Relaxed structures from a DFT study of one Sn atom on free-standing monolayer 1H-WSe2 with one Se vacancy in the upper face

They can include metastable forms and reference structures, such as a clean host or a free molecule. Learned potentials proposed many of the starting structures, and made any amorphous part.

A slab (Se53SnW27), relaxed in r2SCAN+rVV10:
81
Lattice="14.8463 8.5715 0 -14.8463 8.5715 0 0 0 17" pbc="T T F"
Se -0.001 0 6.505
Se -4.952 2.858 6.584
Se -1.655 2.856 6.555
Se 1.653 2.856 6.555
Se 4.95 2.858 6.584
Se -9.899 5.714 6.584
Se -6.599 5.715 6.588
Se -3.302 5.714 6.586
Se -0.001 5.714 6.584
Se 3.3 5.714 6.586
Se 6.597 5.715 6.588
Se 9.896 5.714 6.584
Se -11.546 8.576 6.555
Se -8.248 8.573 6.586
Se -4.95 8.571 6.593
Se -1.651 8.571 6.588
Se 1.649 8.571 6.588
Se 4.948 8.571 6.593
Se 8.246 8.573 6.586
Se 11.544 8.575 6.555
Se -6.599 11.428 6.588
Se -3.299 11.427 6.585
Se -0.001 11.426 6.584
Se 3.297 11.427 6.586
Se 6.597 11.428 6.588
Se -1.648 14.282 6.555
Se 1.646 14.282 6.555
W -1.61 0.928 8.191
W 1.608 0.929 8.191
W -3.295 3.801 8.242
W -0.001 3.788 8.23
W 3.292 3.801 8.242
W -11.566 6.677 8.23
W 11.564 6.677 8.23
W -9.908 9.523 8.242
W 9.907 9.523 8.242
W -1.646 12.39 8.242
W 1.644 12.39 8.242
W -0.001 15.285 8.191
W -6.6 3.81 8.253
W 6.598 3.81 8.253
W -8.251 6.669 8.251
W -4.949 6.664 8.256
W -1.651 6.663 8.251
W 1.649 6.664 8.251
W 4.947 6.664 8.256
W 8.249 6.668 8.251
W -6.602 9.525 8.256
W -3.298 9.526 8.256
W -0.001 9.523 8.253
W 3.296 9.525 8.256
W 6.6 9.525 8.256
W -4.947 12.382 8.251
W 4.945 12.382 8.251
Se -1.627 2.816 9.894
Se 1.625 2.816 9.894
Se -4.943 2.853 9.911
Se 4.941 2.853 9.911
Se -9.915 5.724 9.906
Se -6.603 5.714 9.919
Se -3.295 5.702 9.916
Se -0.001 5.695 9.906
Se 3.293 5.702 9.916
Se 6.601 5.714 9.92
Se 9.913 5.724 9.906
Se -11.596 8.571 9.894
Se -8.262 8.573 9.916
Se -4.95 8.571 9.921
Se -1.649 8.568 9.919
Se 1.647 8.568 9.92
Se 4.948 8.571 9.921
Se 8.26 8.573 9.916
Se 11.593 8.571 9.894
Se -6.598 11.432 9.919
Se -3.293 11.439 9.916
Se -0.001 11.437 9.911
Se 3.29 11.439 9.916
Se 6.596 11.431 9.92
Se -1.627 14.327 9.894
Se 1.625 14.327 9.894
Sn -0.001 0 10.495

A slab (Se53SnW27), relaxed in r2SCAN+rVV10:
81
Lattice="14.8463 8.5715 0 -14.8463 8.5715 0 0 0 17" pbc="T T F"
Se 14.817 8.554 5.637
Se -1.678 2.872 5.812
Se -11.564 8.572 5.824
Se 11.538 8.569 5.802
Se -1.62 14.278 5.824
Se 1.643 14.256 5.8
Se 4.964 14.264 5.847
Se 1.649 2.797 5.886
Se -4.954 2.861 5.867
Se 4.94 2.85 5.89
Se -6.599 5.713 5.881
Se -3.312 5.715 5.877
Se 0 5.713 5.854
Se 3.3 5.691 5.884
Se 6.595 5.701 5.894
Se -8.265 8.573 5.886
Se -4.958 8.572 5.892
Se -1.657 8.567 5.883
Se 1.653 8.558 5.884
Se 4.951 8.553 5.891
Se 8.251 8.562 5.873
Se -6.606 11.421 5.89
Se -3.298 11.424 5.874
Se -0.002 11.412 5.864
Se 3.298 11.41 5.869
Se 6.601 11.412 5.877
Se -4.949 14.272 5.858
W -1.566 0.919 7.378
W -13.326 9.318 7.443
W 0.072 15.35 7.411
W -3.307 3.806 7.532
W -0.034 3.795 7.489
W 3.302 3.797 7.55
W 1.647 6.644 7.543
W -8.262 6.657 7.538
W -1.65 6.652 7.538
W 8.264 6.659 7.54
W -9.942 9.512 7.54
W 0 9.518 7.542
W 3.3 9.517 7.549
W 6.608 9.51 7.548
W 9.921 9.522 7.516
W -4.942 12.381 7.541
W -1.633 12.388 7.519
W 1.641 12.386 7.518
W 4.944 12.372 7.531
W 8.246 12.374 7.542
W -3.266 15.243 7.481
W 3.285 15.223 7.478
W -4.954 6.664 7.554
W 4.942 6.652 7.56
W -6.612 9.518 7.557
W -3.302 9.527 7.551
W -8.254 12.367 7.559
Se -1.619 2.737 9.138
Se 1.586 2.686 9.11
Se 11.67 8.572 9.119
Se -1.556 14.385 9.12
Se -6.613 5.708 9.21
Se -3.297 5.7 9.21
Se -0.005 5.676 9.19
Se 3.286 5.691 9.225
Se 6.612 5.71 9.216
Se -11.664 8.514 9.169
Se -8.286 8.56 9.208
Se -4.954 8.573 9.219
Se -1.649 8.562 9.207
Se 1.646 8.559 9.208
Se 4.953 8.566 9.217
Se 8.286 8.566 9.201
Se -9.912 11.404 9.219
Se -6.591 11.428 9.217
Se 0.002 11.441 9.195
Se 3.284 11.442 9.199
Se 6.592 11.423 9.204
Se 9.899 11.411 9.198
Se -3.278 11.452 9.205
Se -4.899 14.302 9.184
Se 4.916 14.284 9.181
Se 1.613 14.362 9.151
Sn 0.029 2.743 11.363

A slab (Se53SnW27), relaxed in r2SCAN+rVV10:
81
Lattice="14.8463 8.5715 0 -14.8463 8.5715 0 0 0 17" pbc="T T F"
Sn -1.518 14.19 5.487
Se 0.017 0.014 7.937
Se -1.645 2.846 8.115
Se 1.678 2.842 8.119
Se -11.544 8.605 8.122
Se 11.575 8.607 8.113
Se 1.638 14.303 8.117
Se -4.937 2.872 8.165
Se 4.971 2.871 8.167
Se -9.877 5.727 8.156
Se -6.58 5.728 8.18
Se -3.283 5.721 8.172
Se 0.018 5.726 8.156
Se 3.318 5.718 8.174
Se 6.615 5.729 8.18
Se 9.915 5.73 8.153
Se -8.233 8.589 8.173
Se -4.93 8.583 8.187
Se -1.633 8.582 8.184
Se 1.668 8.581 8.181
Se 4.965 8.584 8.187
Se 8.268 8.588 8.175
Se -6.576 11.442 8.183
Se -3.274 11.439 8.171
Se 0.018 11.432 8.164
Se 3.307 11.444 8.176
Se 6.613 11.44 8.179
Se -1.601 14.296 8.164
W -1.52 0.899 9.711
W 1.547 0.893 9.72
W 0.056 15.407 9.73
W -6.58 3.82 9.841
W -3.273 3.798 9.821
W 0.018 3.781 9.781
W 3.306 3.795 9.823
W 6.613 3.822 9.842
W -11.561 6.694 9.784
W -8.241 6.684 9.835
W -4.926 6.672 9.847
W -1.629 6.663 9.836
W 1.664 6.664 9.836
W 4.962 6.673 9.847
W 8.278 6.681 9.836
W 11.575 6.718 9.792
W -9.903 9.539 9.824
W -6.586 9.535 9.847
W -3.281 9.543 9.85
W 0.021 9.539 9.845
W 3.312 9.541 9.847
W 6.621 9.537 9.847
W 9.943 9.541 9.823
W -4.914 12.406 9.836
W -1.613 12.381 9.834
W 1.645 12.417 9.825
W 4.958 12.403 9.835
Se -1.575 2.761 11.433
Se 1.609 2.759 11.437
Se -11.649 8.586 11.437
Se 11.685 8.597 11.444
Se -1.563 14.402 11.419
Se -4.915 2.861 11.498
Se 4.95 2.859 11.499
Se -6.59 5.727 11.505
Se -3.268 5.696 11.502
Se 0.018 5.673 11.48
Se 3.303 5.695 11.501
Se 6.624 5.728 11.506
Se -9.92 5.752 11.481
Se 9.954 5.753 11.487
Se -8.26 8.586 11.502
Se -4.932 8.581 11.513
Se -1.628 8.573 11.506
Se 1.665 8.572 11.507
Se 4.966 8.584 11.512
Se 8.297 8.587 11.5
Se 6.61 11.448 11.506
Se -6.573 11.45 11.503
Se -3.268 11.462 11.511
Se 0.024 11.454 11.511
Se 3.298 11.468 11.499
Se 1.613 14.4 11.45

A slab (Se53SnW27), relaxed in r2SCAN+rVV10:
81
Lattice="14.8463 8.5715 0 -14.8463 8.5715 0 0 0 17" pbc="T T F"
Sn -2.723 15.564 5.704
Se 0.02 0.013 7.706
Se 1.675 2.834 7.917
Se -4.957 2.88 7.926
Se -1.646 2.891 7.858
Se -9.873 5.719 7.929
Se -3.296 5.724 7.944
Se 0.017 5.733 7.93
Se 9.879 5.704 7.935
Se -11.554 8.605 7.916
Se 8.236 8.571 7.935
Se 11.579 8.623 7.879
Se -3.306 11.419 7.936
Se 0.015 11.411 7.927
Se 3.309 11.427 7.945
Se -1.587 14.289 7.881
Se 1.68 14.273 7.859
Se 4.958 2.863 7.965
Se -6.592 5.729 7.954
Se 3.309 5.707 7.962
Se 6.597 5.714 7.972
Se -8.249 8.585 7.962
Se -4.951 8.576 7.967
Se -1.646 8.573 7.951
Se 1.665 8.57 7.955
Se 4.951 8.568 7.966
Se -6.599 11.428 7.973
Se 6.602 11.431 7.95
W -1.496 0.98 9.457
W 11.572 6.682 9.541
W -13.33 9.444 9.521
W 0.104 15.362 9.459
W -6.591 3.818 9.609
W -3.279 3.793 9.581
W 0.001 3.795 9.556
W 3.296 3.791 9.618
W 6.601 3.811 9.639
W -11.558 6.675 9.556
W -8.248 6.674 9.618
W -4.939 6.667 9.624
W -1.638 6.662 9.608
W 1.656 6.663 9.618
W 4.949 6.666 9.636
W 8.265 6.678 9.618
W -9.915 9.53 9.618
W -6.599 9.525 9.636
W -3.292 9.533 9.62
W 0.011 9.527 9.61
W 3.304 9.533 9.624
W 6.609 9.526 9.62
W 9.901 9.538 9.57
W -4.931 12.391 9.619
W -1.636 12.377 9.571
W 1.645 12.408 9.582
W 4.951 12.394 9.607
Se -1.547 14.394 11.15
Se -1.584 2.779 11.221
Se 1.584 2.753 11.224
Se -11.669 8.566 11.225
Se 11.69 8.607 11.151
Se 1.617 14.383 11.222
Se -4.924 2.846 11.254
Se 4.934 2.849 11.296
Se -9.925 5.737 11.259
Se -6.595 5.716 11.284
Se -3.277 5.685 11.269
Se 0.006 5.679 11.259
Se 3.288 5.693 11.293
Se 6.616 5.726 11.295
Se 9.96 5.751 11.258
Se -8.272 8.572 11.292
Se -4.936 8.573 11.293
Se -1.637 8.569 11.277
Se 1.652 8.574 11.284
Se 4.956 8.582 11.293
Se 8.292 8.588 11.274
Se -6.58 11.438 11.296
Se 6.603 11.441 11.277
Se -3.263 11.459 11.275
Se 0.003 11.456 11.255
Se 3.285 11.463 11.269

A slab (Se53SnW27), relaxed in r2SCAN+rVV10:
81
Lattice="14.8463 8.5715 0 -14.8463 8.5715 0 0 0 17" pbc="T T F"
Sn -0.027 0.04 5.397
Se -0.001 0.023 8.09
Se -1.664 2.857 8.209
Se 1.663 2.857 8.209
Se -11.561 8.618 8.209
Se 11.559 8.618 8.209
Se -1.624 14.308 8.209
Se 1.622 14.308 8.209
Se -4.953 2.882 8.261
Se 4.952 2.882 8.261
Se -9.901 5.739 8.252
Se -6.599 5.738 8.272
Se -3.302 5.732 8.266
Se -0.001 5.734 8.252
Se 3.301 5.732 8.266
Se 6.598 5.738 8.272
Se 9.9 5.739 8.252
Se -8.252 8.599 8.265
Se -4.949 8.594 8.28
Se -1.651 8.593 8.272
Se 1.65 8.593 8.272
Se 4.948 8.594 8.28
Se 8.25 8.599 8.266
Se -0.001 11.448 8.261
Se -6.598 11.451 8.272
Se -3.294 11.452 8.266
Se 3.293 11.452 8.265
Se 6.596 11.451 8.272
W -1.56 0.922 9.821
W 1.558 0.922 9.82
W -0.001 15.367 9.82
W -6.598 3.832 9.934
W -3.287 3.811 9.917
W -0.001 3.787 9.878
W 3.286 3.811 9.917
W 6.596 3.832 9.934
W -11.587 6.712 9.878
W -8.26 6.694 9.928
W -4.947 6.683 9.939
W -1.649 6.678 9.928
W 1.647 6.678 9.928
W 4.945 6.683 9.939
W 8.258 6.694 9.928
W 11.586 6.712 9.878
W -9.923 9.546 9.917
W -6.606 9.548 9.939
W -0.001 9.548 9.934
W 6.605 9.548 9.939
W 9.922 9.546 9.917
W -3.295 9.552 9.939
W 3.294 9.552 9.939
W -4.94 12.411 9.928
W -1.638 12.426 9.917
W 1.636 12.426 9.917
W 4.938 12.411 9.928
Se -1.597 2.781 11.539
Se 1.596 2.781 11.539
Se -11.659 8.598 11.539
Se 11.658 8.598 11.539
Se -1.592 14.404 11.539
Se 1.59 14.404 11.538
Se -4.933 2.87 11.59
Se 4.931 2.87 11.59
Se -6.609 5.738 11.599
Se -3.287 5.71 11.594
Se -0.001 5.686 11.571
Se 3.286 5.71 11.594
Se 6.607 5.738 11.599
Se -9.942 5.763 11.57
Se 9.941 5.763 11.571
Se -8.278 8.596 11.594
Se -4.949 8.594 11.603
Se -1.646 8.585 11.599
Se 1.645 8.585 11.599
Se 4.948 8.594 11.603
Se 8.277 8.596 11.594
Se -6.593 11.459 11.599
Se -3.283 11.476 11.594
Se -0.001 11.471 11.59
Se 3.282 11.476 11.594
Se 6.592 11.459 11.599

A slab (Se53SnW27), relaxed in r2SCAN+rVV10:
81
Lattice="14.8463 8.5715 0 -14.8463 8.5715 0 0 0 17" pbc="T T F"
Se -0.623 16.756 6.184
Se 1.785 3.432 6.579
Se -1.806 2.944 6.864
Se 11.284 8.559 6.921
Se -1.79 14.15 6.93
Se -0.038 5.897 7.043
Se 9.778 5.666 7.081
Se -3.315 5.787 7.126
Se 3.344 5.842 7.133
Se 8.145 8.571 7.146
Se 9.817 11.456 7.11
Sn 0.816 1.301 7.22
Se -9.778 5.659 7.217
Se -6.576 5.724 7.228
Se 6.552 5.714 7.181
Se -4.935 8.579 7.204
Se 4.919 8.625 7.228
Se -1.636 8.653 7.181
Se 1.663 8.66 7.204
Se -9.845 11.372 7.173
Se -6.61 11.399 7.185
Se -3.322 11.405 7.158
Se 6.59 11.422 7.234
Se 0.057 11.488 7.185
Se 1.745 14.383 7.197
Se -8.211 8.536 7.258
Se 3.296 11.492 7.259
Se -11.454 8.476 7.376
W 13.111 9.397 8.361
W -0.039 3.853 8.509
W -0.24 15.392 8.487
W 11.487 6.668 8.63
W -3.306 3.807 8.701
W 3.336 3.836 8.7
W 9.854 9.519 8.746
W 6.597 3.808 8.848
W -1.642 6.704 8.795
W 1.632 6.689 8.793
W 8.22 6.672 8.809
W -4.961 12.391 8.812
W -1.658 12.419 8.777
W -6.577 3.801 8.868
W -8.189 6.628 8.939
W -4.907 6.672 8.866
W 4.931 6.697 8.866
W -9.811 9.526 8.945
W -6.555 9.521 8.886
W -3.288 9.545 8.86
W 6.592 9.517 8.888
W 0.005 9.589 8.864
W 3.289 9.573 8.909
W 4.99 12.378 8.93
W 1.638 12.513 8.863
W -11.282 6.583 8.967
W -13.159 8.544 9.228
Se 1.593 2.557 10.076
Se -1.554 2.663 10.136
Se 11.667 8.575 10.254
Se -1.659 14.442 10.315
Se -4.862 2.826 10.444
Se -0.002 5.585 10.363
Se 9.932 5.761 10.421
Se 1.472 14.706 10.395
Se 4.901 2.922 10.496
Se -3.228 5.648 10.457
Se 3.245 5.658 10.453
Se 6.6 5.724 10.507
Se -4.895 8.573 10.546
Se -1.629 8.578 10.511
Se 1.623 8.564 10.519
Se 8.295 8.56 10.493
Se -6.58 11.46 10.518
Se -3.282 11.492 10.484
Se -0.018 11.546 10.506
Se -6.503 5.686 10.565
Se -8.145 8.574 10.587
Se 4.932 8.578 10.564
Se 6.653 11.396 10.569
Se 3.251 11.511 10.566
Se 5.09 14.198 10.677
Se -11.249 8.485 10.816

A slab (Se53SnW27), relaxed in r2SCAN+rVV10:
81
Lattice="14.8463 8.5715 0 -14.8463 8.5715 0 0 0 17" pbc="T T F"
Sn 13.086 9.578 5.358
Se 0.25 16.982 5.714
Se -1.606 2.712 8.34
Se 1.586 2.712 8.324
Se 4.919 2.838 8.316
Se -6.62 5.709 8.316
Se -3.3 5.67 8.316
Se -0.01 5.667 8.316
Se 3.274 5.668 8.317
Se 6.592 5.707 8.317
Se -11.705 8.584 8.322
Se -8.302 8.569 8.316
Se -4.963 8.562 8.319
Se -1.662 8.555 8.317
Se 1.636 8.556 8.317
Se 4.934 8.562 8.319
Se 8.271 8.568 8.316
Se 11.679 8.58 8.34
Se -6.607 11.422 8.317
Se -3.287 11.448 8.317
Se -0.014 11.438 8.316
Se 6.577 11.424 8.316
Se 9.897 11.412 8.313
Se 3.259 11.45 8.316
Se -4.928 14.292 8.316
Se 4.898 14.298 8.315
Se -1.571 14.387 8.324
Se 1.545 14.39 8.322
W -0.006 3.74 9.979
W -3.29 3.752 9.979
W 3.259 3.751 9.98
W -4.955 6.645 9.976
W -1.657 6.635 9.977
W 1.633 6.637 9.978
W 4.928 6.646 9.978
W -8.284 6.664 9.976
W 8.257 6.663 9.977
W -13.457 9.372 9.981
W 13.437 9.368 9.992
W -9.969 9.516 9.979
W -6.628 9.513 9.977
W -3.306 9.527 9.977
W -0.013 9.519 9.978
W 3.279 9.529 9.977
W 6.599 9.514 9.976
W 9.937 9.519 9.979
W -8.265 12.369 9.978
W -4.947 12.384 9.978
W -1.634 12.419 9.98
W 1.606 12.421 9.979
W 4.918 12.388 9.976
W 8.237 12.37 9.976
W -3.257 15.252 9.979
W 3.228 15.262 9.975
W -0.013 15.514 9.981
Se -1.607 2.721 11.634
Se 1.584 2.717 11.635
Se -6.62 5.708 11.637
Se -3.301 5.671 11.639
Se -0.011 5.668 11.639
Se 3.274 5.671 11.64
Se 6.592 5.708 11.638
Se -11.702 8.58 11.633
Se -8.3 8.567 11.639
Se -4.963 8.561 11.635
Se -1.662 8.554 11.638
Se 1.636 8.556 11.638
Se 4.935 8.563 11.635
Se 8.27 8.569 11.639
Se 11.671 8.576 11.634
Se -9.925 11.411 11.642
Se -6.607 11.422 11.638
Se -3.289 11.446 11.64
Se -0.013 11.435 11.642
Se 3.262 11.449 11.639
Se 6.578 11.425 11.637
Se 9.896 11.412 11.642
Se -4.929 14.292 11.639
Se 4.899 14.297 11.637
Se -1.576 14.387 11.635
Se 1.55 14.39 11.633
